Relaxed point defects in InSbAlAs (R3m)

Each is one defect in a periodic cell, named by the atoms that it adds and removes. Nearby atoms may have rearranged, and its site needn't be the most stable one. Unless it was free, the lattice is the bulk crystal's, which may come from another functional.

One In vacancy (Al16As16In15Sb16, net moment 0.7 μB), relaxed in r2SCAN+rVV10:
63
Lattice="8.6585 -4.999 -7.0345 0 9.998 -7.0345 8.6585 4.999 7.0345" pbc="T T T"
Sb 8.659 5.001 -11.364
Al 6.491 3.749 -10.416
Al 10.826 3.749 -10.416
Al 8.659 7.504 -10.417
Al 8.659 0 -10.341
Al 4.328 7.501 -10.341
Al 12.989 7.501 -10.341
As 8.659 -0.027 -7.897
As 6.504 3.757 -7.944
As 10.813 3.757 -7.944
As 4.304 7.514 -7.898
As 8.659 7.489 -7.944
As 13.013 7.514 -7.898
In 8.659 2.481 -7.058
In 6.477 6.261 -7.058
In 10.84 6.261 -7.058
In 4.33 2.503 -7.027
In 12.987 2.503 -7.027
In 8.659 9.999 -7.026
Sb 6.481 -1.241 -4.251
Sb 10.836 -1.241 -4.251
Sb 2.164 6.236 -4.252
Sb 15.153 6.236 -4.252
Sb 4.341 10.007 -4.251
Sb 12.976 10.007 -4.251
Sb 4.303 2.487 -4.193
Sb 8.659 2.502 -4.231
Sb 13.014 2.487 -4.193
Sb 6.495 6.251 -4.232
Sb 10.822 6.251 -4.232
Sb 8.659 10.032 -4.192
Al 6.488 1.248 -3.313
Al 10.829 1.248 -3.313
Al 4.324 4.999 -3.313
Al 8.659 5.001 -3.313
Al 12.993 4.999 -3.313
Al 6.494 8.757 -3.313
Al 10.823 8.757 -3.313
Al 2.141 1.238 -3.165
Al 15.176 1.238 -3.165
Al 8.659 12.528 -3.162
As 6.482 1.249 -0.868
As 10.835 1.249 -0.868
As 4.321 4.993 -0.868
As 8.659 5 -0.865
As 12.996 4.993 -0.868
As 6.498 8.762 -0.868
As 10.819 8.762 -0.868
As 1.904 1.101 -0.736
As 15.413 1.101 -0.736
As 8.659 12.805 -0.733
In 4.224 0.063 -0.055
In 13.093 0.063 -0.055
In 2.165 3.63 -0.056
In 15.152 3.63 -0.056
In 6.601 11.311 -0.056
In 10.716 11.311 -0.056
In 6.49 3.749 0.026
In 10.827 3.749 0.026
In 8.659 7.504 0.026
Sb 6.51 3.76 2.85
Sb 10.807 3.76 2.85
Sb 8.659 7.481 2.849
